Relaxed structures from a DFT study of Ta(NMe2)5 adsorbed on bare Rh(111)

They can include metastable forms and reference structures, such as a clean host or a free molecule. Learned potentials proposed many of the starting structures, and made any amorphous part.

A slab (C10H30N5Rh64Ta), relaxed in vdW-DF2 with the first 32 atoms held:
110
Lattice="11.1738 0 0 -5.5869 9.6768 0 0 0 31.287" pbc="T T F"
Rh 0 1.612 5.214
Rh 2.794 1.612 5.214
Rh 5.587 1.612 5.214
Rh 8.381 1.612 5.214
Rh -1.396 4.032 5.214
Rh 1.396 4.032 5.214
Rh 4.19 4.032 5.214
Rh 6.983 4.032 5.214
Rh -2.794 6.451 5.214
Rh 0 6.451 5.214
Rh 2.794 6.451 5.214
Rh 5.587 6.451 5.214
Rh -4.19 8.871 5.214
Rh -1.396 8.871 5.214
Rh 1.396 8.871 5.214
Rh 4.19 8.871 5.214
Rh 1.396 0.806 7.495
Rh 4.19 0.806 7.495
Rh 6.983 0.806 7.495
Rh 9.777 0.806 7.495
Rh 0 3.226 7.495
Rh 2.794 3.226 7.495
Rh 5.587 3.226 7.495
Rh 8.381 3.226 7.495
Rh -1.396 5.645 7.495
Rh 1.396 5.645 7.495
Rh 4.19 5.645 7.495
Rh 6.983 5.645 7.495
Rh -2.794 8.064 7.495
Rh 0 8.064 7.495
Rh 2.794 8.064 7.495
Rh 5.587 8.064 7.495
Rh 5.568 0.02 9.722
Rh 8.395 0.021 9.725
Rh 6.976 2.407 9.738
Rh -0.002 4.81 9.708
Rh 2.787 4.813 9.707
Rh 5.577 4.839 9.708
Rh 8.377 4.837 9.71
Rh -4.194 7.308 9.748
Rh -1.406 7.279 9.711
Rh 1.392 7.265 9.7
Rh 4.194 7.28 9.716
Rh 0.024 0.033 9.828
Rh 2.779 0.027 9.776
Rh 1.398 2.396 9.784
Rh 4.195 2.398 9.783
Rh 9.767 2.381 9.833
Rh 1.39 4.037 11.945
Rh 4.162 4.028 11.941
Rh -1.419 4.063 11.943
Rh 6.965 4.114 11.913
Rh 0.007 6.442 11.948
Rh -2.777 6.45 11.933
Rh 2.78 6.45 11.948
Rh 5.561 6.456 11.934
Rh 1.401 8.8 11.904
Rh -1.378 8.877 11.952
Rh 4.166 8.869 11.967
Rh 5.601 1.632 12.117
Rh 8.289 1.635 12.173
Rh -4.183 8.864 12.209
Rh -0.068 1.654 12.327
Rh 2.854 1.607 12.428
N 6.837 1.59 13.885
H 6.845 3.705 14.228
H 3.893 4.023 14.152
H 1.399 9.146 14.174
H -2.736 6.981 14.333
N -4.043 8.685 14.403
H 0.265 4.123 14.546
H 6.157 6.783 14.53
H 5.053 8.148 14.518
H -1.901 8.533 14.518
N -0.109 2.015 14.637
H -1.451 3.673 14.551
C 6.702 0.369 14.73
Ta 1.932 1.393 14.727
C 6.724 2.771 14.785
H 2.735 5.198 14.807
C -2.79 7.973 14.811
C 6.018 7.813 14.889
H 9.075 1.44 15.018
C -0.463 3.435 14.963
H 10.214 0.117 15.138
H 5.669 0.248 15.067
C 3.345 4.316 15.052
H 5.743 2.79 15.27
C 10.07 1.166 15.351
H 7.346 0.432 15.617
H 7.492 2.738 15.569
N 2.532 3.198 15.55
H 4.087 4.621 15.808
H -2.766 7.819 15.895
H 5.994 7.776 15.986
H -0.509 3.567 16.052
H 10.138 1.33 16.438
N 2.617 0.655 16.565
H 4.503 1.607 16.563
C 2.119 3.547 16.933
H 1.613 4.521 16.936
H -4.832 9.473 17.123
C 3.927 0.912 17.171
H -1.075 9.66 17.273
H 1.439 2.809 17.353
C -3.823 9.607 17.513
H 2.992 3.631 17.594
H -3.426 8.614 17.776
H 3.825 1.339 18.181
H 1.679 0.497 18.454
